Relaxed point defects in CuLi3Ga4S8 (P-4)

Each is one defect in a periodic cell, named by the atoms that it adds and removes. Nearby atoms may have rearranged, and its site needn't be the most stable one. Unless it was free, the lattice is the bulk crystal's, which may come from another functional.

One S vacancy (Cu4Ga16Li12S31, charge +2), relaxed in r2SCAN:
63
Lattice="-10.9512 0 0 0 -10.9512 0 -5.4756 -5.4756 10.4105" pbc="T T T"
Cu -0.046 -5.405 0.003
S -1.456 -6.771 1.234
S -4.08 -4.18 1.232
S -6.933 -1.265 1.211
S -4.027 -9.608 1.258
S -6.874 -6.793 1.34
S -9.528 -4.142 1.262
S -1.488 -1.412 1.298
Li -5.445 -2.733 2.529
Ga -2.751 -10.955 2.584
Li -5.448 -8.273 2.599
Li -11.066 -8.1 2.617
Ga -2.768 -5.471 2.585
Ga -8.231 -5.418 2.623
Li -10.983 -2.805 2.565
Ga -7.91 -11.36 2.984
S -9.643 -12.295 3.926
S -4.122 -12.205 3.9
S -12.277 -9.701 3.852
S -9.566 -6.773 3.868
S -4.126 -6.753 3.883
S -12.332 -4.227 3.892
S -6.836 -4.153 3.887
S -6.853 -9.699 3.963
Li -2.712 -8.206 5.155
Ga -10.968 -5.514 5.187
Ga -5.47 -5.461 5.189
Li -2.734 -2.74 5.173
Ga -10.963 -10.922 5.259
Ga -5.409 -10.945 5.287
Li -8.244 -8.199 5.255
Li -8.204 -2.787 5.28
S -12.238 -12.329 6.512
S -6.723 -12.319 6.54
S -9.681 -9.582 6.547
S -4.171 -9.521 6.517
S -12.242 -6.854 6.513
S -6.754 -6.817 6.501
S -9.667 -4.168 6.502
S -4.177 -4.103 6.501
Ga -10.895 -13.7 7.745
Ga -5.441 -13.715 7.797
Li -8.2 -10.952 7.846
Li -13.688 -10.89 7.797
Ga -10.971 -8.202 7.826
Ga -5.488 -8.177 7.807
Li -13.685 -5.462 7.816
Li -8.196 -5.478 7.865
S -12.258 -14.965 9.139
S -9.626 -12.393 9.122
S -6.815 -9.489 9.125
S -6.775 -14.962 9.176
S -15.132 -12.315 9.166
S -12.299 -9.508 9.167
S -15.098 -6.869 9.153
S -9.64 -6.904 9.153
Ga -13.336 -13.243 10.042
Cu -5.871 -5.8 10.111
Cu -10.895 -16.385 10.396
Ga -8.224 -13.665 10.407
Cu -10.972 -10.991 10.376
Ga -13.733 -8.227 10.403
Ga -8.264 -8.25 10.396

One S vacancy (Cu4Ga16Li12S31, charge -2), relaxed in r2SCAN:
63
Lattice="-10.9512 0 0 0 -10.9512 0 -5.4756 -5.4756 10.4105" pbc="T T T"
Cu -5.468 -5.475 0.003
Ga -2.718 -2.836 0.023
Cu -10.961 -5.596 0.061
S -9.551 -4.148 1.206
S -6.924 -1.286 1.201
S -9.515 -9.608 1.258
S -4.041 -9.645 1.255
S -1.452 -6.893 1.336
S -6.919 -6.804 1.261
S -4.06 -4.163 1.312
S -1.435 -1.336 1.26
Li -5.451 -2.652 2.51
Ga -2.718 -10.958 2.593
Ga -8.183 -10.917 2.581
Li -5.431 -8.178 2.601
Ga -8.197 -5.369 2.561
Li -10.94 -2.743 2.561
Li -10.883 -8.204 2.652
Ga -2.797 -5.543 2.661
S -6.878 -4.011 3.71
S -9.576 -12.192 3.881
S -4.084 -12.218 3.904
S -12.325 -9.664 3.922
S -6.831 -9.652 3.917
S -9.467 -6.727 3.946
S -12.286 -4.236 3.891
S -4.183 -6.708 3.961
Ga -10.918 -10.918 5.212
Ga -5.435 -10.927 5.242
Li -2.845 -8.207 5.235
Ga -10.91 -5.487 5.213
Li -2.751 -2.795 5.229
Li -8.197 -2.736 5.171
Li -7.893 -7.996 5.404
Ga -5.977 -5.614 5.354
S -12.178 -12.318 6.517
S -6.745 -12.322 6.514
S -9.616 -9.532 6.491
S -12.207 -6.846 6.514
S -9.612 -4.147 6.544
S -4.275 -4.126 6.467
S -4.3 -9.541 6.565
Li -7.9 -5.705 7.639
Ga -5.983 -8.039 7.673
Ga -10.911 -13.71 7.819
Ga -5.433 -13.713 7.784
Li -13.723 -10.894 7.802
Ga -10.921 -8.201 7.822
Li -13.779 -5.467 7.808
Li -8.195 -10.951 7.865
S -12.274 -14.998 9.128
S -6.796 -15.021 9.116
S -15.087 -12.391 9.144
S -12.258 -9.495 9.149
S -15.154 -6.943 9.078
S -9.53 -6.926 9.118
S -9.606 -12.406 9.168
S -6.834 -9.667 9.295
Ga -13.756 -8.167 10.343
Cu -10.906 -5.496 10.35
Ga -13.679 -13.681 10.398
Ga -8.187 -13.733 10.408
Cu -16.39 -5.502 10.365

One S vacancy (Cu4Ga16Li12S31, charge -1, atomic moments summing to 0.7 μB), relaxed in r2SCAN:
63
Lattice="-10.9512 0 0 0 -10.9512 0 -5.4756 -5.4756 10.4105" pbc="T T T"
Cu -5.475 -5.474 0
Ga -2.725 -2.79 0.009
S -9.529 -4.151 1.24
S -6.916 -1.319 1.239
S -9.516 -9.607 1.251
S -4.036 -9.637 1.251
S -6.919 -6.805 1.259
S -1.446 -6.83 1.276
S -4.057 -4.147 1.289
S -1.437 -1.334 1.261
Ga -2.726 -10.956 2.589
Ga -8.199 -10.926 2.576
Li -10.917 -8.195 2.607
Li -5.445 -8.198 2.574
Ga -2.784 -5.515 2.628
Ga -8.199 -5.426 2.589
Li -10.945 -2.741 2.568
Li -5.486 -2.725 2.593
S -9.568 -12.209 3.885
S -4.096 -12.212 3.907
S -12.312 -9.672 3.901
S -6.839 -9.653 3.902
S -9.512 -6.752 3.948
S -4.131 -6.763 3.932
S -12.303 -4.228 3.888
S -6.842 -4.188 3.87
Ga -10.926 -10.937 5.202
Ga -5.452 -10.923 5.226
Li -2.775 -8.232 5.219
Ga -10.938 -5.487 5.212
Li -2.756 -2.786 5.219
Li -8.191 -2.748 5.18
Li -8.045 -8.122 5.323
Ga -5.727 -5.71 5.397
S -12.201 -12.319 6.51
S -6.743 -12.319 6.509
S -9.641 -9.559 6.511
S -4.285 -9.522 6.539
S -12.22 -6.848 6.519
S -9.645 -4.127 6.528
S -4.257 -4.148 6.499
Ga -5.775 -7.972 7.63
Li -8.06 -5.575 7.736
Ga -10.931 -13.694 7.823
Ga -5.449 -13.704 7.793
Li -13.718 -10.9 7.805
Ga -10.94 -8.208 7.825
Li -13.719 -5.462 7.836
Li -8.185 -10.948 7.866
S -12.272 -14.99 9.145
S -6.8 -15.008 9.127
S -15.095 -12.382 9.135
S -15.126 -6.907 9.102
S -9.564 -6.913 9.118
S -9.612 -12.391 9.158
S -12.272 -9.501 9.154
S -6.81 -9.533 9.184
Ga -13.688 -13.675 10.396
Ga -8.201 -13.71 10.405
Cu -5.499 -10.974 10.403
Ga -13.74 -8.185 10.368
Cu -16.41 -5.491 10.38
Cu -10.927 -5.495 10.374

One Li vacancy (Cu4Ga16Li11S32, charge -1), relaxed in r2SCAN:
63
Lattice="-10.9512 0 0 0 -10.9512 0 -5.4756 -5.4756 10.4105" pbc="T T T"
Ga -8.218 -8.215 0.018
Ga -2.739 -8.212 0.002
Ga -8.217 -2.738 0.004
S -9.518 -9.628 1.266
S -4.051 -9.611 1.266
S -6.918 -6.802 1.265
S -1.43 -6.814 1.269
S -9.515 -4.15 1.267
S -4.035 -4.147 1.256
S -6.918 -1.327 1.266
S -1.445 -1.329 1.258
Ga -8.193 -10.93 2.626
Ga -2.74 -10.944 2.589
Li -10.905 -8.192 2.626
Li -5.521 -8.232 2.624
Ga -8.234 -5.492 2.627
Ga -2.735 -5.476 2.591
Li -10.952 -2.736 2.574
Li -5.469 -2.736 2.573
S -9.593 -12.224 3.894
S -4.109 -12.215 3.896
S -12.324 -9.679 3.892
S -4.101 -6.745 3.894
S -12.316 -4.206 3.896
S -6.832 -4.197 3.891
S -6.901 -9.653 3.953
S -9.525 -6.768 3.956
Li -13.69 -13.69 5.21
Ga -10.923 -10.921 5.228
Ga -5.506 -10.923 5.184
Li -13.688 -8.216 5.214
Ga -10.923 -5.503 5.186
Ga -5.501 -5.503 5.226
Li -8.214 -2.74 5.204
S -12.218 -12.314 6.517
S -6.747 -12.324 6.52
S -4.202 -9.594 6.521
S -9.655 -9.527 6.461
S -6.769 -6.898 6.459
S -12.228 -6.832 6.521
S -9.682 -4.103 6.522
S -4.211 -4.109 6.52
Ga -10.947 -13.682 7.822
Ga -5.48 -13.689 7.824
Li -13.685 -10.952 7.845
Li -8.226 -10.905 7.795
Ga -10.934 -8.234 7.785
Ga -5.494 -8.19 7.785
Li -13.686 -5.471 7.846
Li -8.191 -5.521 7.793
S -6.814 -14.998 9.148
S -9.611 -12.375 9.148
S -6.799 -9.51 9.149
S -15.099 -6.913 9.148
S -9.628 -6.912 9.147
S -12.278 -14.981 9.157
S -15.096 -12.39 9.157
S -12.279 -9.509 9.151
Cu -10.957 -10.952 10.401
Cu -5.477 -10.947 10.406
Ga -8.216 -8.211 10.395
Cu -10.952 -5.478 10.406
Cu -5.473 -5.476 10.4

One Ga vacancy (Cu4Ga15Li12S32, charge -3), loosely relaxed in r2SCAN:
63
Lattice="-10.9512 0 0 0 -10.9512 0 -5.4756 -5.4756 10.4105" pbc="T T T"
Ga -8.216 -2.739 0.007
Cu -10.936 -10.929 0.052
Cu -5.502 -5.512 0.057
S -9.495 -9.639 1.2
S -6.952 -6.794 1.206
S -4.045 -9.625 1.264
S -1.439 -6.811 1.267
S -9.522 -4.122 1.269
S -4.035 -4.149 1.259
S -6.915 -1.352 1.271
S -1.452 -1.339 1.263
Ga -8.332 -10.918 2.501
Li -10.861 -8.288 2.497
Li -5.571 -8.148 2.493
Ga -8.105 -5.504 2.504
Ga -2.74 -10.935 2.585
Ga -2.74 -5.494 2.585
Li -10.946 -2.735 2.585
Li -5.481 -2.743 2.58
S -9.583 -12.255 3.932
S -4.098 -12.224 3.902
S -12.315 -9.678 3.904
S -6.859 -9.704 3.857
S -9.571 -6.725 3.861
S -4.121 -6.746 3.904
S -12.337 -4.204 3.903
S -6.842 -4.174 3.928
Li -8.213 -8.218 5.145
Ga -10.956 -10.987 5.217
Ga -5.514 -10.949 5.186
Li -2.742 -8.214 5.208
Ga -10.917 -5.483 5.185
Ga -5.471 -5.44 5.222
Li -8.212 -2.743 5.213
Li -13.689 -13.691 5.263
S -12.198 -12.332 6.543
S -6.773 -12.321 6.484
S -9.681 -9.566 6.503
S -4.203 -9.598 6.503
S -6.749 -6.863 6.501
S -12.223 -6.835 6.504
S -9.655 -4.114 6.483
S -4.222 -4.099 6.547
Li -8.205 -10.955 7.825
Ga -10.968 -8.209 7.823
Ga -5.459 -8.22 7.817
Li -8.212 -5.472 7.826
Ga -10.983 -13.797 7.903
Ga -5.434 -13.58 7.905
Li -13.748 -11.056 7.921
Li -13.619 -5.384 7.923
S -6.827 -14.993 9.136
S -9.595 -12.382 9.134
S -12.281 -9.517 9.14
S -6.805 -9.511 9.148
S -15.099 -6.916 9.138
S -9.619 -6.913 9.146
S -12.28 -14.942 9.204
S -15.095 -12.432 9.21
Cu -5.438 -10.978 10.331
Cu -10.996 -5.449 10.335
Ga -8.217 -13.691 10.397
Ga -8.218 -8.216 10.405

One Ga vacancy (Cu4Ga15Li12S32, charge -2, atomic moments summing to 0.8 μB), relaxed in r2SCAN:
63
Lattice="-10.9512 0 0 0 -10.9512 0 -5.4756 -5.4756 10.4105" pbc="T T T"
Ga -8.221 -2.74 0.005
Cu -10.928 -10.934 0.062
Cu -5.503 -5.503 0.059
S -9.518 -9.639 1.217
S -6.919 -6.795 1.216
S -4.034 -9.628 1.261
S -1.447 -6.797 1.263
S -9.518 -4.136 1.262
S -4.047 -4.141 1.265
S -6.916 -1.349 1.259
S -1.437 -1.341 1.273
Ga -8.304 -10.921 2.512
Li -10.88 -8.253 2.507
Li -5.552 -8.178 2.509
Ga -8.127 -5.51 2.514
Ga -2.733 -10.933 2.595
Ga -2.749 -5.492 2.596
Li -10.935 -2.747 2.592
Li -5.489 -2.732 2.591
S -9.583 -12.24 3.916
S -4.089 -12.226 3.9
S -12.307 -9.678 3.902
S -6.858 -9.701 3.862
S -4.123 -6.754 3.903
S -9.577 -6.728 3.864
S -12.339 -4.204 3.898
S -6.85 -4.184 3.913
Ga -10.953 -10.981 5.221
Ga -5.506 -10.955 5.186
Li -8.214 -8.215 5.151
Li -2.741 -8.219 5.209
Ga -10.923 -5.475 5.189
Ga -5.478 -5.447 5.215
Li -8.215 -2.737 5.204
Li -13.69 -13.696 5.26
S -12.208 -12.328 6.543
S -6.767 -12.326 6.486
S -9.676 -9.565 6.506
S -4.205 -9.601 6.505
S -6.749 -6.864 6.504
S -12.227 -6.83 6.504
S -9.66 -4.103 6.488
S -4.227 -4.102 6.543
Li -8.208 -10.963 7.818
Ga -10.966 -8.205 7.81
Ga -5.465 -8.225 7.811
Li -8.212 -5.469 7.817
Ga -10.989 -13.78 7.892
Ga -5.435 -13.592 7.896
Li -13.743 -11.044 7.919
Li -13.636 -5.387 7.914
S -6.823 -14.992 9.137
S -9.6 -12.389 9.138
S -12.282 -9.507 9.136
S -15.1 -6.917 9.132
S -9.613 -6.915 9.146
S -12.276 -14.951 9.212
S -15.091 -12.437 9.219
S -6.816 -9.514 9.15
Cu -5.445 -10.994 10.307
Cu -10.977 -5.436 10.313
Ga -8.211 -13.691 10.399
Ga -8.217 -8.214 10.409

One interstitial S atom (Cu4Ga16Li12S33, charge -2), loosely relaxed in r2SCAN:
65
Lattice="-10.9512 0 0 0 -10.9512 0 -5.4756 -5.4756 10.4105" pbc="T T T"
Cu -5.479 -10.959 0.018
Ga -2.738 -8.217 0.046
Cu -10.958 -5.475 0.021
Ga -8.219 -2.743 0.02
Ga -8.215 -8.215 0.262
S -9.732 -10.012 0.874
S -6.712 -6.403 0.867
S -4.005 -4.082 1.248
S -4.07 -9.602 1.314
S -1.413 -6.833 1.322
S -9.502 -4.163 1.283
S -1.469 -1.388 1.252
S -6.943 -1.316 1.278
Ga -8.288 -10.768 2.548
Li -10.666 -8.296 2.523
Li -5.757 -8.137 2.52
Ga -8.145 -5.651 2.545
Ga -2.734 -10.965 2.589
S -8.198 -8.219 2.579
Ga -2.745 -5.459 2.588
Li -10.918 -2.728 2.592
Li -5.512 -2.747 2.587
S -3.968 -12.377 3.896
S -9.59 -12.161 3.92
S -12.303 -9.66 3.856
S -4.125 -6.769 3.854
S -6.845 -4.261 3.921
S -12.453 -4.062 3.898
S -6.639 -9.974 4.084
S -9.789 -6.467 4.073
Li -8.211 -8.223 4.996
Ga -10.973 -10.922 5.217
Li -2.738 -8.216 5.206
Ga -5.456 -5.508 5.21
Li -8.211 -2.731 5.189
Ga -5.3 -11.194 5.294
Ga -11.115 -5.243 5.297
Li -13.687 -13.697 5.383
S -6.727 -6.954 6.448
S -9.699 -9.479 6.455
S -6.669 -12.457 6.583
S -12.228 -12.253 6.606
S -4.08 -9.728 6.558
S -12.346 -6.703 6.557
S -4.206 -4.178 6.604
S -9.743 -3.968 6.579
Li -8.171 -10.922 7.67
Ga -5.458 -8.363 7.731
Ga -10.97 -8.067 7.734
Li -8.251 -5.518 7.666
Ga -10.949 -13.592 7.949
Ga -5.478 -13.794 7.958
Li -13.713 -5.431 8.045
Li -13.66 -11 8.055
S -6.957 -15.078 9.109
S -9.477 -12.312 9.112
S -6.826 -9.577 9.112
S -12.241 -9.372 9.058
S -15.133 -7.057 9.051
S -9.6 -6.852 9.113
S -12.261 -14.911 9.257
S -15.122 -12.471 9.263
Cu -5.701 -5.747 10.148
Cu -10.71 -10.689 10.154
Ga -8.21 -8.211 10.347

One interstitial S atom (Cu4Ga16Li12S33, charge -1, atomic moments summing to 0.7 μB), loosely relaxed in r2SCAN:
65
Lattice="-10.9512 0 0 0 -10.9512 0 -5.4756 -5.4756 10.4105" pbc="T T T"
Cu -0.017 -5.474 0.017
Ga -8.219 -2.742 0.004
Cu -5.468 -0.01 0.013
Ga -8.214 -8.217 0.123
Ga -2.739 -8.22 0.057
S -9.757 -10.032 0.977
S -6.662 -6.373 0.95
S -4.067 -9.615 1.31
S -1.416 -6.826 1.314
S -9.52 -4.143 1.262
S -3.989 -4.073 1.291
S -1.482 -1.403 1.291
S -6.916 -1.344 1.26
S -8.187 -8.18 2.344
Ga -8.276 -10.901 2.544
Li -10.725 -8.251 2.524
Li -5.687 -8.173 2.519
Ga -8.157 -5.54 2.54
Ga -2.739 -10.956 2.613
Ga -2.736 -5.474 2.615
Li -10.935 -2.748 2.613
Li -5.493 -2.736 2.611
S -4.006 -12.328 3.921
S -9.595 -12.216 3.939
S -12.298 -9.656 3.868
S -4.132 -6.77 3.87
S -6.842 -4.22 3.935
S -12.427 -4.1 3.926
S -6.716 -9.936 4.033
S -9.729 -6.497 4.041
Li -8.214 -8.217 4.971
Li -8.213 -13.69 5.228
Ga -10.965 -10.931 5.214
Li -2.74 -8.217 5.206
Ga -5.47 -5.502 5.213
Ga -5.368 -11.142 5.291
Ga -11.068 -5.292 5.301
Li -13.692 -13.69 5.354
S -4.129 -9.685 6.541
S -9.677 -9.503 6.455
S -6.753 -6.932 6.455
S -12.306 -6.753 6.548
S -6.698 -12.428 6.597
S -12.227 -12.263 6.591
S -4.203 -4.17 6.587
S -9.722 -4.001 6.597
Li -8.182 -10.919 7.72
Ga -5.478 -8.319 7.744
Ga -10.948 -8.113 7.745
Li -8.236 -5.513 7.721
Ga -5.476 -13.786 7.922
Ga -10.949 -13.6 7.919
Li -13.689 -10.987 7.981
Li -13.691 -5.449 7.974
S -6.912 -15.062 9.145
S -9.51 -12.327 9.139
S -6.82 -9.553 9.129
S -12.257 -9.418 9.066
S -15.12 -7.014 9.063
S -9.605 -6.874 9.127
S -12.261 -14.937 9.227
S -15.125 -12.451 9.235
Cu -10.694 -10.661 10.188
Cu -5.704 -5.762 10.206
Ga -8.211 -8.211 10.369

One interstitial S atom (Cu4Ga16Li12S33, charge -3, atomic moments summing to 0.7 μB), loosely relaxed in r2SCAN:
65
Lattice="-10.9512 0 0 0 -10.9512 0 -5.4756 -5.4756 10.4105" pbc="T T T"
Ga -2.734 -8.218 0.022
Cu -10.948 -5.46 0.023
Ga -8.215 -2.737 0.041
Cu -5.475 -0.02 0.017
Ga -8.22 -8.222 0.261
S -9.811 -9.934 0.807
S -6.645 -6.484 0.78
S -4.012 -4.082 1.239
S -1.466 -1.395 1.243
S -4.062 -9.602 1.3
S -1.417 -6.83 1.309
S -9.483 -4.166 1.285
S -6.955 -1.297 1.281
Ga -8.305 -10.677 2.531
Li -10.667 -8.275 2.536
Li -5.756 -8.157 2.532
Ga -8.125 -5.744 2.516
Ga -2.731 -10.969 2.582
S -8.198 -8.225 2.607
Ga -2.747 -5.457 2.58
Li -10.903 -2.743 2.595
Li -5.529 -2.731 2.588
S -3.969 -12.36 3.898
S -9.597 -12.158 3.911
S -12.313 -9.66 3.857
S -4.119 -6.769 3.852
S -6.839 -4.267 3.908
S -12.459 -4.073 3.902
S -6.57 -9.91 4.187
S -9.853 -6.512 4.154
Li -8.211 -8.219 5.017
Ga -10.975 -10.935 5.208
Li -2.745 -8.221 5.217
Ga -5.455 -5.492 5.199
Li -8.213 -2.736 5.169
Ga -5.246 -11.144 5.34
Ga -11.171 -5.292 5.333
Li -13.69 -13.692 5.374
S -9.722 -9.483 6.461
S -6.706 -6.943 6.456
S -6.644 -12.457 6.564
S -12.238 -12.251 6.61
S -4.001 -9.733 6.641
S -12.424 -6.71 6.628
S -4.196 -4.175 6.607
S -9.775 -3.974 6.558
Li -8.143 -10.91 7.62
Li -8.281 -5.523 7.619
Ga -5.433 -8.357 7.731
Ga -10.995 -8.07 7.737
Ga -10.952 -13.596 7.945
Ga -5.48 -13.793 7.955
Li -13.611 -11.022 8.125
Li -13.757 -5.411 8.1
S -6.997 -15.079 9.055
S -9.431 -12.317 9.052
S -6.823 -9.576 9.096
S -12.22 -9.373 9.091
S -15.147 -7.053 9.077
S -9.598 -6.854 9.099
S -12.253 -14.921 9.249
S -15.132 -12.465 9.255
Cu -10.662 -10.712 10.113
Cu -5.745 -5.735 10.115
Ga -8.211 -8.215 10.335

One interstitial Ga atom (Cu4Ga17Li12S32, charge +3), loosely relaxed in r2SCAN:
65
Lattice="-10.9512 0 0 0 -10.9512 0 -5.4756 -5.4756 10.4105" pbc="T T T"
Ga -2.746 -2.742 0.012
S -4.02 -9.652 1.207
S -1.466 -6.774 1.211
S -9.559 -4.11 1.2
S -6.869 -1.373 1.206
S -9.435 -9.567 1.3
S -6.996 -6.863 1.301
S -4.037 -4.123 1.307
S -1.451 -1.363 1.302
Ga -8.221 -11.211 2.575
Ga -2.732 -10.931 2.58
Li -5.284 -8.263 2.572
Li -11.134 -8.167 2.561
Ga -2.746 -5.495 2.588
Ga -8.211 -5.223 2.574
Li -10.976 -2.773 2.574
Li -5.446 -2.706 2.586
Ga -8.213 -8.216 2.708
S -9.493 -6.73 3.837
S -9.628 -12.302 3.904
S -4.141 -12.163 3.892
S -12.314 -9.683 3.891
S -6.943 -9.709 3.851
S -4.11 -6.746 3.902
S -12.279 -4.26 3.89
S -6.806 -4.133 3.905
Li -2.74 -2.742 5.129
Li -8.218 -13.698 5.227
Ga -10.977 -10.972 5.206
Li -2.737 -8.223 5.161
Ga -5.45 -5.458 5.209
Ga -5.344 -10.989 5.371
Ga -11.092 -5.436 5.38
Li -8.213 -8.217 5.519
S -12.244 -12.362 6.478
S -6.77 -12.292 6.515
S -9.705 -9.645 6.544
S -4.182 -9.5 6.545
S -12.247 -6.936 6.541
S -6.722 -6.784 6.546
S -9.658 -4.149 6.528
S -4.182 -4.071 6.483
Ga -10.94 -13.68 7.78
Ga -5.48 -13.692 7.779
Li -13.662 -10.948 7.775
Li -13.707 -5.485 7.779
Li -8.21 -10.951 7.88
Ga -10.94 -8.271 7.864
Ga -5.488 -8.159 7.865
Li -8.202 -5.479 7.897
S -12.247 -15.043 9.093
S -9.636 -12.401 9.144
S -15.125 -12.33 9.093
S -6.812 -9.49 9.146
S -9.62 -6.938 9.145
S -6.772 -14.97 9.153
S -12.301 -9.578 9.164
S -15.076 -6.852 9.163
Ga -13.69 -13.69 10.126
Cu -10.773 -10.829 10.289
Cu -5.649 -5.604 10.295
Ga -8.214 -13.689 10.388
Cu -5.502 -10.936 10.369
Ga -13.69 -8.215 10.36
Cu -10.93 -5.495 10.369

One interstitial Ga atom (Cu4Ga17Li12S32, charge +1), relaxed in r2SCAN:
65
Lattice="-10.9512 0 0 0 -10.9512 0 -5.4756 -5.4756 10.4105" pbc="T T T"
Ga -2.747 -8.217 0.01
S -9.502 -9.757 1.134
S -6.908 -6.705 1.16
S -9.55 -4.109 1.219
S -4.042 -4.13 1.239
S -6.87 -1.384 1.219
S -1.433 -1.347 1.242
S -4.036 -9.643 1.264
S -1.448 -6.796 1.261
Ga -8.196 -11.129 2.584
Ga -2.719 -10.971 2.582
Li -11.019 -8.207 2.561
Li -5.406 -8.236 2.577
Ga -2.756 -5.458 2.579
Ga -8.226 -5.313 2.591
Li -10.985 -2.747 2.565
Li -5.432 -2.741 2.568
Ga -8.242 -8.217 2.76
S -9.617 -12.279 3.906
S -4.037 -12.292 3.885
S -12.315 -9.682 3.882
S -4.109 -6.745 3.883
S -6.808 -4.155 3.907
S -12.398 -4.132 3.882
S -6.786 -9.87 3.97
S -9.649 -6.554 3.99
Li -8.207 -13.69 5.229
Ga -10.968 -10.956 5.204
Li -2.735 -8.215 5.188
Ga -5.454 -5.474 5.206
Li -13.69 -13.689 5.262
Ga -5.358 -11.097 5.275
Ga -11.076 -5.322 5.281
Li -8.216 -8.215 5.367
S -12.228 -12.311 6.533
S -9.7 -9.596 6.52
S -4.165 -9.607 6.508
S -12.264 -6.824 6.512
S -6.725 -6.836 6.515
S -9.688 -4.052 6.545
S -4.196 -4.116 6.537
S -6.736 -12.361 6.551
Ga -5.499 -13.743 7.841
Ga -10.922 -13.63 7.839
Li -13.687 -10.958 7.846
Li -8.198 -10.95 7.827
Ga -10.963 -8.185 7.794
Ga -5.46 -8.242 7.791
Li -13.689 -5.478 7.846
Li -8.228 -5.478 7.807
S -12.234 -15.004 9.124
S -15.134 -12.387 9.139
S -12.289 -9.503 9.107
S -6.801 -9.517 9.127
S -15.092 -6.923 9.108
S -9.615 -6.907 9.12
S -6.843 -15.02 9.158
S -9.6 -12.356 9.171
Ga -13.68 -13.699 10.251
Cu -10.909 -10.861 10.336
Cu -5.542 -5.549 10.325
Cu -5.501 -10.948 10.396
Ga -13.691 -8.215 10.361
Ga -8.213 -8.213 10.381
Cu -10.924 -5.488 10.39

One interstitial Ga atom (Cu4Ga17Li12S32, charge +2, atomic moments summing to 0.7 μB), relaxed in r2SCAN:
65
Lattice="-10.9512 0 0 0 -10.9512 0 -5.4756 -5.4756 10.4105" pbc="T T T"
Ga -2.744 -8.215 0.002
S -9.461 -9.664 1.205
S -4.028 -9.65 1.241
S -6.964 -6.782 1.223
S -1.459 -6.783 1.242
S -9.563 -4.103 1.211
S -6.864 -1.384 1.213
S -4.041 -4.129 1.268
S -1.441 -1.347 1.266
Ga -8.2 -11.179 2.581
Ga -2.726 -10.955 2.586
Li -11.08 -8.193 2.556
Li -5.344 -8.242 2.569
Ga -2.752 -5.469 2.588
Ga -8.23 -5.257 2.587
Li -10.993 -2.754 2.573
Li -5.431 -2.727 2.581
Ga -8.224 -8.219 2.706
S -9.622 -12.288 3.904
S -4.084 -12.232 3.897
S -6.855 -9.788 3.906
S -12.313 -9.684 3.889
S -4.111 -6.743 3.894
S -9.578 -6.646 3.911
S -12.344 -4.191 3.894
S -6.808 -4.146 3.906
Li -8.212 -13.692 5.228
Ga -10.97 -10.963 5.209
Li -2.736 -8.218 5.179
Ga -5.455 -5.468 5.213
Li -2.739 -2.742 5.209
Ga -5.371 -11.027 5.304
Ga -11.056 -5.398 5.304
Li -8.211 -8.221 5.422
S -12.232 -12.336 6.511
S -6.76 -12.321 6.53
S -9.697 -9.621 6.534
S -4.182 -9.553 6.524
S -12.247 -6.878 6.521
S -6.73 -6.812 6.532
S -9.662 -4.106 6.531
S -4.195 -4.095 6.517
Ga -10.921 -13.663 7.799
Ga -5.502 -13.713 7.806
Li -13.679 -10.948 7.805
Ga -10.951 -8.227 7.827
Ga -5.476 -8.198 7.83
Li -13.693 -5.487 7.804
Li -8.209 -10.953 7.863
Li -8.21 -5.477 7.86
S -12.236 -15.029 9.098
S -15.136 -12.354 9.107
S -12.293 -9.543 9.139
S -6.805 -9.504 9.14
S -15.083 -6.885 9.142
S -9.618 -6.923 9.136
S -6.804 -14.992 9.167
S -9.627 -12.383 9.167
Ga -13.685 -13.694 10.158
Cu -10.877 -10.88 10.344
Cu -5.551 -5.54 10.345
Cu -5.505 -10.943 10.386
Ga -13.69 -8.217 10.361
Ga -8.216 -8.214 10.4
Cu -10.925 -5.491 10.381

S in place of one Li atom (Cu4Ga16Li11S33, charge +1), loosely relaxed in r2SCAN:
64
Lattice="-10.9512 0 0 0 -10.9512 0 -5.4756 -5.4756 10.4105" pbc="T T T"
Cu -5.469 -5.512 0
Ga -8.214 -2.783 0.062
S -9.485 -9.655 1.244
S -4.049 -9.607 1.217
S -4.045 -4.165 1.249
S -1.441 -1.35 1.226
S -6.87 -6.874 1.277
S -1.413 -6.807 1.267
S -9.505 -4.242 1.319
S -6.882 -1.376 1.265
Ga -2.782 -10.98 2.512
Li -10.981 -8.326 2.495
Li -10.943 -2.757 2.533
Ga -8.151 -10.96 2.574
Li -5.456 -8.278 2.624
Ga -8.081 -5.498 2.573
Ga -2.736 -5.482 2.566
Li -5.459 -2.766 2.586
S -9.559 -12.267 3.846
S -12.365 -9.702 3.829
S -4.089 -12.246 3.866
S -6.833 -9.723 3.892
S -4.074 -6.757 3.88
S -12.342 -4.169 3.87
S -6.826 -4.231 3.94
S -9.736 -6.76 3.99
Ga -11.024 -11.053 5.025
Li -13.657 -13.628 5.192
Ga -5.474 -10.98 5.161
Li -2.749 -8.248 5.194
Ga -5.336 -5.432 5.21
Li -8.218 -2.755 5.214
Ga -11.111 -5.372 5.322
S -8.791 -7.768 5.616
S -9.868 -9.5 6.422
S -6.733 -12.352 6.491
S -12.193 -12.279 6.522
S -4.201 -9.604 6.49
S -9.695 -4.102 6.535
S -4.108 -4.042 6.523
S -12.337 -6.823 6.556
S -6.561 -6.667 6.649
Li -8.171 -10.924 7.742
Ga -10.938 -13.662 7.845
Ga -5.456 -13.683 7.82
Li -13.708 -10.945 7.821
Ga -5.421 -8.248 7.835
Ga -11.085 -8.137 7.919
Li -13.74 -5.455 7.929
Li -8.233 -5.466 7.865
S -6.789 -14.983 9.148
S -9.585 -12.346 9.12
S -6.805 -9.534 9.127
S -12.26 -14.98 9.153
S -15.078 -12.379 9.152
S -12.305 -9.562 9.186
S -15.077 -6.963 9.216
S -9.627 -6.926 9.152
Ga -13.694 -13.704 10.398
Ga -8.191 -13.675 10.393
Cu -5.475 -10.964 10.39
Ga -8.215 -8.244 10.399
Cu -10.959 -5.491 10.4
Cu -5.473 -5.482 10.392
